Relaxed structures from a DFT study of As on Ga's site at the intrinsic stacking fault on (111) in GaAs (F-43m)

They can include metastable forms, forms that only their symmetry keeps from distorting, and reference structures, such as a clean host or a free molecule. Many lattices were held, and may come from another functional. Learned potentials proposed many of the starting structures, and made any amorphous part.

A periodic cell with the fault and a point defect at one site (97 As and 95 Ga atoms), relaxed in r2SCAN:
192
Lattice="12.0318 -6.9465 0 0 13.8931 0 0 0 26.2312" pbc="T T T"
As 12.03 -6.945 2.435
As 6.013 -3.471 2.434
As 10.026 -3.473 2.438
As 4.008 0.002 2.435
As 8.018 0.002 2.433
As 12.03 0 2.433
As 2.003 3.475 2.436
As 6.012 3.474 2.438
As 10.026 3.475 2.433
As 4.009 6.947 2.433
As 8.02 6.949 2.433
As 2.003 10.423 2.438
Ga 10.023 -1.155 3.25
Ga 8.021 2.318 3.25
Ga 6.016 5.792 3.249
Ga 4.009 9.262 3.25
Ga 8.018 -4.628 3.25
Ga 2.003 -1.153 3.255
Ga 6.014 -1.156 3.252
Ga 0.001 2.316 3.256
Ga 4.007 2.317 3.256
Ga 12.03 2.316 3.25
Ga 2.004 5.791 3.253
Ga 10.025 5.79 3.252
As 8.015 -4.627 5.704
As 2.002 -1.152 5.711
As 6.011 -1.155 5.708
As 10.02 -1.155 5.704
As 0 2.315 5.711
As 4.004 2.315 5.711
As 8.022 2.319 5.704
As 12.029 2.313 5.704
As 2.002 5.788 5.708
As 6.017 5.792 5.704
As 10.025 5.791 5.708
As 4.007 9.26 5.704
Ga 10.02 -5.783 6.518
Ga 8.016 -2.313 6.525
Ga 12.024 -2.314 6.518
Ga 2.002 1.16 6.546
Ga 6.016 1.164 6.518
Ga 10.023 1.159 6.525
Ga 4.014 4.634 6.518
Ga 8.02 4.634 6.525
Ga 2.003 8.104 6.525
Ga 6.013 8.106 6.525
Ga 0 11.574 6.519
Ga 4.006 11.575 6.518
As 10.013 -5.782 8.971
As 8.015 -2.313 8.98
As 12.017 -2.31 8.97
As 2.001 1.16 9.007
As 6.021 1.164 8.971
As 10.022 1.158 8.979
As 4.017 4.637 8.971
As 8.02 4.633 8.98
As 12.029 4.62 8.971
As 2.002 8.103 8.981
As 6.012 8.105 8.978
As 4.007 11.568 8.971
Ga 10.02 -3.471 9.803
Ga 4.03 -0.012 9.78
Ga 8.019 0.002 9.805
Ga 12.027 0.002 9.804
Ga 2.001 3.503 9.779
Ga 6.015 3.476 9.802
Ga 10.023 3.472 9.805
Ga 4.009 6.949 9.805
Ga 8.016 6.948 9.804
Ga 12.005 6.934 9.779
Ga 2.003 10.418 9.802
Ga 6.013 10.419 9.804
As 4.131 -0.071 12.23
As 2.002 3.621 12.227
As 11.902 6.874 12.227
As 10.023 -3.474 12.272
As 8.036 -0.004 12.272
As 12.022 0.019 12.27
As 6.011 3.474 12.271
As 10.01 3.46 12.271
As 8 6.943 12.27
As 4.013 6.966 12.272
As 2.001 10.421 12.272
As 6.025 10.407 12.27
Ga 8.017 -2.315 13.099
Ga 12.007 -2.284 13.105
As 2 1.158 13.085
Ga 6.05 1.162 13.106
Ga 10.023 1.158 13.102
Ga 8.017 4.631 13.098
Ga 12.011 4.598 13.106
Ga 4.029 4.664 13.106
Ga 2.001 8.104 13.098
Ga 6.013 8.106 13.101
Ga 9.985 8.107 13.106
Ga 4.023 11.544 13.106
As 8.018 -2.315 15.568
As 12.027 -2.312 15.57
As 6.018 1.159 15.57
As 10.025 1.158 15.571
As 4.01 4.636 15.571
As 8.019 4.631 15.567
As 12.027 4.628 15.57
As 2.003 8.105 15.567
As 6.014 8.105 15.571
As 10.02 8.104 15.57
As 4.011 11.574 15.57
As 2.003 1.158 15.701
Ga 6.017 -3.475 16.394
Ga 10.022 -3.472 16.391
Ga 4.031 -0.012 16.409
Ga 8.023 -0.001 16.393
Ga 12.03 0.004 16.394
Ga 2.003 3.498 16.409
Ga 6.015 3.475 16.391
Ga 10.021 3.472 16.393
Ga 8.016 6.945 16.394
Ga 12.009 6.935 16.409
Ga 4.009 6.951 16.393
Ga 2.003 10.419 16.391
As 6.017 -3.473 18.848
As 10.026 -3.473 18.845
As 8.022 -0.001 18.848
As 6.014 3.474 18.845
As 10.023 3.473 18.848
As -0.001 6.949 18.848
As 4.008 6.95 18.847
As 8.019 6.945 18.848
As 2.004 10.42 18.845
As 4.019 -0.005 18.859
As 2.004 3.485 18.86
As 12.021 6.941 18.86
Ga 8.021 -4.632 19.664
Ga 12.03 -4.631 19.664
Ga 2.005 -1.158 19.664
Ga 6.023 -1.161 19.677
Ga 10.027 -1.157 19.664
Ga 4.01 2.317 19.664
Ga 8.019 2.315 19.664
Ga 12.03 2.317 19.664
Ga 2.005 5.799 19.676
Ga 6.013 5.79 19.664
Ga 10.018 5.785 19.676
Ga 4.011 9.265 19.664
As 8.022 -4.631 22.12
As 2.005 -1.157 22.12
As 6.02 -1.159 22.129
As 10.027 -1.157 22.12
As 0 2.316 22.12
As 4.01 2.317 22.12
As 8.02 2.316 22.12
As 2.005 5.795 22.129
As 6.014 5.79 22.12
As 10.022 5.787 22.129
As -0.001 9.264 22.12
As 4.01 9.264 22.12
Ga 10.026 -5.788 22.939
Ga 4.011 -2.314 22.939
Ga 8.025 -2.317 22.943
Ga 2.005 1.158 22.938
Ga 6.015 1.159 22.939
Ga 10.026 1.159 22.937
Ga 0 4.632 22.939
Ga 4.01 4.632 22.939
Ga 8.016 4.63 22.942
Ga 2.005 8.11 22.942
Ga 6.016 8.106 22.937
Ga 0 11.579 22.939
As 10.026 -5.787 25.394
As 4.01 -2.314 25.394
As 8.023 -2.315 25.396
As 2.004 1.159 25.393
As 6.014 1.16 25.394
As 10.026 1.159 25.393
As -0.001 4.632 25.394
As 4.01 4.632 25.394
As 8.018 4.631 25.396
As 2.005 8.109 25.396
As 6.015 8.106 25.392
As 0 11.579 25.394
Ga 6.016 -3.471 26.21
Ga 10.028 -3.473 26.215
Ga 0 0.001 26.211
Ga 4.01 0.002 26.211
Ga 8.02 0.002 26.21
Ga 2.005 3.475 26.212
Ga 6.014 3.474 26.215
Ga 10.026 3.475 26.21
Ga 0 6.948 26.21
Ga 4.01 6.948 26.21
Ga 8.021 6.948 26.21
Ga 2.005 10.424 26.214

A periodic cell with the fault and a point defect at one site (97 As and 95 Ga atoms), relaxed in r2SCAN:
192
Lattice="12.0318 -6.9465 0 0 13.8931 0 0 0 26.2312" pbc="T T T"
As 6.004 -3.466 2.427
As 10.025 -3.472 2.436
As 0 0 2.444
As 4.014 0 2.436
As 8.022 0 2.441
As 2.008 3.475 2.436
As 6.029 3.48 2.427
As 10.026 3.47 2.436
As 0.001 6.932 2.427
As 4.011 6.947 2.44
As 8.019 6.947 2.436
As 2.007 10.417 2.436
Ga 8.007 -4.623 3.227
Ga 4.026 2.324 3.227
Ga 0.001 9.245 3.227
Ga 2.01 -1.16 3.253
Ga 6.018 -1.156 3.259
Ga 10.026 -1.158 3.259
Ga 0.001 2.32 3.253
Ga 8.023 2.314 3.259
Ga 2.008 5.788 3.259
Ga 6.016 5.79 3.259
Ga 10.023 5.786 3.253
Ga 4.01 9.261 3.259
As 7.979 -4.607 5.675
As 2.009 -1.16 5.71
As 6.017 -1.154 5.719
As 10.023 -1.16 5.719
As 0 2.319 5.709
As 4.054 2.34 5.675
As 8.025 2.313 5.719
As 2.009 5.787 5.719
As 6.016 5.792 5.719
As 10.024 5.786 5.71
As 0.001 9.212 5.675
As 4.008 9.26 5.719
Ga 9.973 -5.758 6.481
Ga 4.012 -2.316 6.527
Ga 8.019 -2.312 6.539
Ga 2.06 1.189 6.481
Ga 6.021 1.158 6.539
Ga 10.025 1.153 6.539
Ga 0.001 4.631 6.526
Ga 4.014 4.634 6.539
Ga 8.022 4.631 6.526
Ga 2.008 8.1 6.539
Ga 6.012 8.104 6.539
Ga 0.001 11.515 6.482
As 0 -0.001 8.469
As 9.942 -5.741 8.966
As 4.029 -2.326 8.987
As 8.032 -2.326 8.998
As 2.09 1.206 8.965
As 6.003 1.153 8.997
As 10.029 1.172 8.998
As 4 4.621 8.997
As 8.004 4.621 8.987
As 0 4.652 8.987
As 2.002 8.119 8.997
As 6.029 8.099 8.997
As 0 11.48 8.966
Ga 6.028 -3.481 9.836
Ga 8.021 -0.001 9.827
Ga 6.004 3.466 9.836
Ga 4.01 6.946 9.827
Ga 0 6.961 9.836
Ga 10.054 -3.43 9.876
Ga 4.035 -0.045 9.876
Ga 1.979 3.516 9.876
Ga 9.975 3.475 9.877
Ga 7.997 6.901 9.877
Ga 2.057 10.422 9.877
As 0 0 12.046
As 6.019 -3.476 12.296
As 10.034 -3.501 12.323
As 3.983 0.006 12.323
As 8.021 -0.001 12.291
As 1.997 3.446 12.322
As 6.012 3.471 12.296
As 10.045 3.493 12.323
As 4.01 6.946 12.29
As 0 6.95 12.296
As 8.048 6.952 12.323
As 1.985 10.44 12.323
Ga 4.011 -2.317 13.12
Ga 8.03 -2.322 13.116
Ga 1.886 1.089 13.112
Ga 6.005 1.151 13.116
Ga 10.026 1.169 13.116
Ga -0.001 4.632 13.12
Ga 4 4.625 13.115
Ga 8.019 4.629 13.12
Ga 10.144 8.035 13.112
Ga 2.004 8.115 13.116
Ga 6.025 8.098 13.115
Ga -0.001 11.714 13.113
As 10.032 -5.791 15.584
As 4.013 -2.317 15.587
As 8.024 -2.317 15.582
As 2.001 1.155 15.583
As 6.014 1.156 15.582
As 10.026 1.16 15.582
As 0 4.634 15.586
As 4.008 4.63 15.582
As 8.019 4.63 15.587
As 2.006 8.107 15.582
As 6.018 8.103 15.582
As 0 11.583 15.584
Ga 6.018 -3.474 16.4
Ga 10.029 -3.48 16.4
Ga 0.001 0 16.412
Ga 4.004 0.002 16.4
Ga 8.021 0 16.398
Ga 2.004 3.467 16.399
Ga 6.015 3.473 16.399
Ga 10.032 3.478 16.4
Ga 0 6.948 16.399
Ga 4.011 6.947 16.398
Ga 8.029 6.949 16.4
Ga 2.001 10.425 16.4
As 6.019 -3.475 18.854
As 10.028 -3.473 18.855
As 0 0 18.863
As 4.011 -0.001 18.855
As 8.022 0 18.852
As 2.004 3.474 18.854
As 6.013 3.472 18.854
As 10.026 3.474 18.855
As 0 6.95 18.854
As 4.011 6.947 18.852
As 8.022 6.946 18.855
As 2.006 10.421 18.855
Ga 8.024 -4.632 19.67
Ga 2.005 -1.157 19.672
Ga 6.017 -1.158 19.667
Ga 10.028 -1.157 19.667
Ga 0.001 2.315 19.672
Ga 4.009 2.315 19.67
Ga 8.021 2.316 19.667
Ga 2.005 5.789 19.667
Ga 6.016 5.788 19.667
Ga 10.028 5.79 19.672
Ga 0 9.265 19.67
Ga 4.012 9.262 19.667
As 8.022 -4.631 22.127
As 2.005 -1.158 22.127
As 6.017 -1.158 22.124
As 10.027 -1.157 22.124
As 0 2.315 22.127
As 4.01 2.315 22.127
As 8.021 2.315 22.124
As 2.006 5.79 22.123
As 6.016 5.789 22.123
As 10.027 5.789 22.127
As 0.001 9.263 22.127
As 4.012 9.262 22.123
Ga 10.028 -5.789 22.943
Ga 4.011 -2.315 22.936
Ga 8.022 -2.315 22.94
Ga 2.006 1.158 22.943
Ga 6.017 1.158 22.94
Ga 10.027 1.158 22.94
Ga 0.001 4.631 22.936
Ga 4.011 4.632 22.94
Ga 8.022 4.631 22.936
Ga 2.007 8.105 22.94
Ga 6.017 8.104 22.94
Ga 0.001 11.579 22.943
As 10.027 -5.789 25.4
As 4.008 -2.314 25.391
As 8.021 -2.315 25.397
As 2.006 1.157 25.4
As 6.018 1.158 25.397
As 10.027 1.156 25.397
As 0 4.627 25.39
As 4.012 4.632 25.396
As 8.025 4.632 25.39
As 2.006 8.103 25.396
As 6.015 8.105 25.396
As 0 11.578 25.4
Ga 6.011 -3.47 26.204
Ga 10.027 -3.472 26.211
Ga 0.001 0 26.218
Ga 4.013 -0.001 26.211
Ga 8.022 0 26.214
Ga 2.006 3.474 26.211
Ga 6.022 3.477 26.204
Ga 10.026 3.473 26.211
Ga 0.001 6.94 26.204
Ga 4.011 6.946 26.214
Ga 8.021 6.946 26.211
Ga 2.007 10.419 26.211

A periodic cell with the fault and a point defect at one site (97 As and 95 Ga atoms), relaxed in r2SCAN:
192
Lattice="12.0318 -6.9465 0 0 13.8931 0 0 0 26.2312" pbc="T T T"
As 6.011 -3.471 2.424
As 10.029 -3.475 2.43
As 0.003 -0.001 2.435
As 4.014 -0.001 2.43
As 8.024 -0.002 2.434
As 2.009 3.472 2.43
As 6.027 3.476 2.424
As 10.03 3.472 2.431
As 0.003 6.936 2.424
As 4.014 6.945 2.434
As 8.024 6.946 2.431
As 2.008 10.418 2.43
Ga 8.015 -4.627 3.235
Ga 2.009 -1.159 3.25
Ga 6.018 -1.158 3.25
Ga 10.03 -1.161 3.249
Ga 0.003 2.315 3.25
Ga 4.023 2.32 3.235
Ga 8.026 2.314 3.249
Ga 2.009 5.786 3.249
Ga 6.021 5.789 3.25
Ga 0.003 9.25 3.235
Ga 4.012 9.261 3.25
Ga 10.029 5.787 3.25
As 8.01 -4.625 5.686
As 2.011 -1.161 5.707
As 6.018 -1.158 5.706
As 10.028 -1.161 5.706
As 0.003 2.317 5.707
As 4.027 2.322 5.686
As 8.025 2.314 5.706
As 2.009 5.786 5.706
As 6.019 5.789 5.706
As 10.026 5.786 5.708
As 0.002 9.245 5.686
As 4.012 9.26 5.706
Ga 10.013 -5.78 6.493
Ga 4.016 -2.318 6.527
Ga 8.022 -2.316 6.525
Ga 2.024 1.166 6.492
Ga 6.02 1.158 6.524
Ga 10.029 1.154 6.525
Ga 0.003 4.633 6.527
Ga 4.015 4.631 6.525
Ga 8.021 4.628 6.527
Ga 2.008 8.101 6.524
Ga 6.017 8.104 6.525
Ga 0.003 11.557 6.492
As 9.917 -5.726 8.936
As 2.12 1.222 8.934
As 0.002 11.445 8.934
As 4.012 -2.316 8.984
As 8.011 -2.306 8.98
As 10.026 1.139 8.98
As 6.034 1.162 8.98
As 0.003 4.628 8.983
As 4.026 4.641 8.98
As 8.025 4.63 8.983
As 2.011 8.086 8.98
As 6.002 8.109 8.98
Ga 6.018 -3.474 9.809
Ga 10.014 -3.445 9.813
As 0.002 -0.001 9.809
Ga 4.046 -0.002 9.813
Ga 8.023 -0.002 9.807
Ga 10.011 3.443 9.813
Ga 2.024 3.502 9.813
Ga 6.02 3.473 9.809
Ga 0.003 6.944 9.809
Ga 4.013 6.945 9.807
Ga 7.991 6.944 9.813
Ga 2.025 10.39 9.813
As 6.019 -3.475 12.277
As 10.028 -3.474 12.278
As 4.014 -0.002 12.279
As 8.023 -0.002 12.276
As 2.008 3.473 12.279
As 6.018 3.472 12.277
As 10.028 3.47 12.279
As 0.002 6.945 12.277
As 4.013 6.945 12.276
As 8.022 6.945 12.279
As 2.008 10.417 12.278
As 0.003 -0.002 12.436
Ga 10.009 -5.779 13.133
Ga 4.014 -2.318 13.106
Ga 8.022 -2.315 13.105
Ga 2.028 1.168 13.134
Ga 6.02 1.156 13.105
Ga 10.027 1.154 13.104
Ga 0.002 4.631 13.107
Ga 4.013 4.632 13.105
Ga 8.022 4.629 13.106
Ga 2.008 8.101 13.105
Ga 6.016 8.102 13.105
Ga 0.001 11.552 13.133
As 10.017 -5.783 15.593
As 4.011 -2.316 15.574
As 8.022 -2.316 15.572
As 2.02 1.163 15.594
As 6.02 1.157 15.572
As 10.028 1.154 15.572
As 0.002 4.628 15.574
As 4.014 4.631 15.572
As 8.025 4.631 15.574
As 2.008 8.101 15.572
As 6.016 8.104 15.572
As 0.003 11.562 15.594
Ga 6.018 -3.474 16.392
Ga 10.026 -3.468 16.403
Ga 0.003 -0.001 16.383
Ga 4.021 -0.002 16.403
Ga 8.023 -0.001 16.391
Ga 2.011 3.479 16.403
Ga 6.019 3.473 16.392
Ga 10.025 3.466 16.402
Ga 0.002 6.944 16.392
Ga 4.013 6.946 16.391
Ga 8.016 6.945 16.402
Ga 2.013 10.412 16.403
As 6.019 -3.475 18.846
As 0.002 -0.001 18.841
As 8.023 -0.001 18.846
As 6.017 3.472 18.846
As 0.001 6.946 18.846
As 4.012 6.946 18.846
As 10.029 -3.471 18.854
As 4.015 -0.003 18.854
As 2.007 3.476 18.854
As 10.025 3.47 18.853
As 8.02 6.943 18.854
As 2.01 10.417 18.854
Ga 8.023 -4.632 19.665
Ga 2.006 -1.158 19.664
Ga 6.021 -1.161 19.667
Ga 10.028 -1.156 19.667
Ga 0.002 2.312 19.663
Ga 4.013 2.315 19.665
Ga 8.02 2.313 19.666
Ga 2.007 5.792 19.666
Ga 6.015 5.786 19.667
Ga 10.03 5.788 19.663
Ga 0.002 9.261 19.665
Ga 4.016 9.259 19.667
As 8.024 -4.633 22.12
As 2.006 -1.158 22.118
As 6.02 -1.16 22.121
As 10.028 -1.157 22.12
As 0.002 2.313 22.118
As 4.012 2.315 22.121
As 8.021 2.313 22.12
As 2.007 5.79 22.12
As 6.016 5.787 22.12
As 10.03 5.788 22.118
As 0.001 9.261 22.12
As 4.014 9.26 22.121
Ga 10.029 -5.79 22.936
Ga 4.012 -2.316 22.932
Ga 8.024 -2.317 22.938
Ga 2.007 1.156 22.937
Ga 6.017 1.156 22.938
Ga 10.028 1.157 22.938
Ga 0.002 4.629 22.932
Ga 4.012 4.63 22.938
Ga 8.024 4.63 22.932
Ga 2.007 8.104 22.938
Ga 6.019 8.103 22.938
Ga 0.002 11.577 22.937
As 10.029 -5.79 25.392
As 4.011 -2.316 25.386
As 8.024 -2.317 25.392
As 2.007 1.156 25.392
As 6.018 1.156 25.392
As 10.028 1.156 25.392
As 0.003 4.627 25.385
As 4.013 4.63 25.392
As 8.026 4.631 25.385
As 2.008 8.103 25.392
As 6.019 8.103 25.393
As 0.002 11.577 25.392
Ga 6.015 -3.472 26.202
Ga 10.03 -3.475 26.207
Ga 0.003 -0.001 26.21
Ga 4.013 -0.002 26.207
Ga 8.024 -0.001 26.209
Ga 2.007 3.472 26.207
Ga 6.022 3.474 26.202
Ga 10.029 3.473 26.207
Ga 0.003 6.941 26.202
Ga 4.013 6.946 26.209
Ga 8.024 6.944 26.207
Ga 2.008 10.42 26.207

A periodic cell with the fault and a point defect at one site (97 As and 95 Ga atoms), relaxed in r2SCAN:
192
Lattice="12.0318 -6.9465 0 0 13.8931 0 0 0 26.2312" pbc="T T T"
As 6.022 -3.475 2.44
As 10.03 -3.474 2.438
As 0.004 0 2.436
As 4.014 0 2.438
As 8.025 0 2.435
As 2.009 3.472 2.438
As 6.017 3.471 2.44
As 10.031 3.474 2.438
As 0.004 6.949 2.441
As 4.014 6.946 2.435
As 8.025 6.947 2.438
As 2.009 10.42 2.438
Ga 8.026 -4.632 3.258
Ga 2.009 -1.157 3.255
Ga 6.021 -1.157 3.252
Ga 10.03 -1.157 3.253
Ga 0.004 2.315 3.255
Ga 4.013 2.314 3.258
Ga 8.026 2.315 3.253
Ga 2.01 5.789 3.253
Ga 6.019 5.788 3.253
Ga 10.031 5.79 3.255
Ga 0.004 9.264 3.259
Ga 4.015 9.261 3.253
As 8.027 -4.634 5.713
As 2.009 -1.159 5.711
As 6.021 -1.158 5.707
As 10.029 -1.159 5.707
As 0.004 2.313 5.711
As 4.013 2.313 5.713
As 8.026 2.313 5.707
As 2.01 5.787 5.707
As 6.019 5.788 5.707
As 10.031 5.788 5.711
As 0.004 9.263 5.713
As 4.014 9.26 5.707
Ga 10.032 -5.791 6.532
Ga 4.016 -2.318 6.522
Ga 8.025 -2.317 6.525
Ga 2.008 1.155 6.532
Ga 6.021 1.157 6.525
Ga 10.031 1.156 6.526
Ga 0.004 4.631 6.522
Ga 4.016 4.63 6.525
Ga 8.024 4.629 6.522
Ga 2.01 8.102 6.525
Ga 6.019 8.103 6.525
Ga 0.004 11.579 6.532
As 10.032 -5.793 8.986
As 4.016 -2.32 8.974
As 8.023 -2.317 8.979
As 2.006 1.153 8.987
As 6.022 1.156 8.978
As 10.03 1.152 8.979
As 0.003 4.63 8.974
As 4.016 4.629 8.978
As 8.023 4.627 8.974
As 2.009 8.099 8.979
As 6.017 8.102 8.978
As 0.003 11.577 8.986
Ga 6.019 -3.476 9.804
Ga 10.03 -3.472 9.797
Ga 0.003 -0.003 9.826
Ga 4.018 -0.005 9.796
Ga 8.025 -0.003 9.805
Ga 2.009 3.475 9.796
Ga 6.019 3.47 9.804
Ga 10.027 3.469 9.796
Ga 0.004 6.944 9.804
Ga 4.014 6.944 9.804
Ga 8.021 6.942 9.796
Ga 2.012 10.415 9.796
As 10.029 -3.465 12.262
As 4.023 -0.01 12.261
As 8.023 -0.004 12.271
As 2.006 3.481 12.261
As 6.015 3.468 12.272
As 10.018 3.464 12.261
As 0.002 6.946 12.272
As 4.013 6.943 12.271
As 8.013 6.936 12.262
As 2.018 10.41 12.262
As 6.021 10.414 12.272
As 0.003 13.889 12.3
Ga 8.022 -2.318 13.099
Ga 2.032 1.169 13.072
Ga 6.019 1.153 13.099
Ga 10.027 1.153 13.099
Ga 0.002 4.63 13.097
Ga 4.012 4.629 13.099
Ga 8.02 4.625 13.097
Ga 2.008 8.099 13.099
Ga 6.016 8.1 13.099
Ga 10.004 8.114 13.072
Ga 0.002 11.545 13.072
Ga 4.015 11.572 13.096
As 2.138 1.231 15.517
As 9.896 8.177 15.517
As 0.001 11.424 15.518
As 8.009 -2.305 15.565
As 10.023 1.137 15.566
As 6.035 1.159 15.566
As 0.001 4.628 15.566
As 4.025 4.642 15.565
As 8.022 4.628 15.565
As 2.012 8.083 15.565
As 5.998 8.106 15.566
As 4.012 11.575 15.565
Ga 10.013 -3.441 16.393
Ga 4.049 -0.006 16.392
Ga 8.022 -0.003 16.389
Ga 10.005 3.44 16.392
Ga 2.022 3.505 16.392
Ga 6.017 3.47 16.387
Ga 0.001 6.945 16.387
Ga 4.011 6.944 16.389
Ga 7.984 6.94 16.393
Ga 2.029 10.386 16.393
Ga 6.018 10.417 16.387
As 0.002 13.89 16.364
As 6.014 -3.474 18.844
As 10.024 -3.472 18.847
As 4.015 0 18.846
As 8.022 -0.001 18.847
As 2.01 3.475 18.846
As 6.018 3.473 18.843
As 10.026 3.468 18.846
As 0.001 6.943 18.844
As 4.011 6.945 18.847
As 8.018 6.947 18.846
As 2.007 10.414 18.846
As 0 -0.001 18.955
Ga 8.018 -4.63 19.665
Ga 2.027 -1.171 19.682
Ga 6.02 -1.16 19.668
Ga 10.027 -1.156 19.668
Ga 0.001 2.339 19.682
Ga 4.015 2.316 19.665
Ga 8.02 2.313 19.667
Ga 2.007 5.791 19.668
Ga 6.014 5.787 19.668
Ga 10.007 5.776 19.683
Ga 0.001 9.257 19.665
Ga 4.014 9.259 19.667
As 8.022 -4.63 22.12
As 2.015 -1.162 22.134
As 6.018 -1.158 22.123
As 10.029 -1.156 22.124
As 0.001 2.325 22.134
As 4.013 2.316 22.12
As 8.022 2.315 22.123
As 2.006 5.79 22.124
As 6.017 5.788 22.123
As 10.02 5.784 22.135
As 0.002 9.262 22.12
As 4.013 9.262 22.123
Ga 10.027 -5.788 22.94
Ga 8.024 -2.315 22.94
Ga 2.008 1.159 22.94
Ga 6.018 1.158 22.94
Ga 10.028 1.159 22.94
Ga 4.011 4.631 22.94
Ga 2.008 8.105 22.941
Ga 6.018 8.104 22.94
Ga 0.002 11.577 22.94
Ga 4.019 -2.319 22.951
Ga 0.002 4.639 22.952
Ga 8.016 4.627 22.952
As 10.028 -5.788 25.395
As 4.017 -2.317 25.404
As 8.025 -2.315 25.396
As 2.008 1.159 25.395
As 6.018 1.158 25.395
As 10.03 1.159 25.395
As 0.003 4.636 25.405
As 4.013 4.631 25.395
As 8.02 4.629 25.404
As 2.008 8.106 25.396
As 6.019 8.105 25.395
As 0.003 11.578 25.395
Ga 6.022 -3.474 26.218
Ga 10.03 -3.472 26.215
Ga 0.003 0.001 26.212
Ga 4.014 0.001 26.214
Ga 8.025 0.001 26.211
Ga 2.009 3.474 26.215
Ga 6.015 3.472 26.218
Ga 10.03 3.474 26.215
Ga 4.014 6.947 26.211
Ga 8.024 6.947 26.215
Ga 0.003 6.951 26.218
Ga 2.008 10.421 26.215
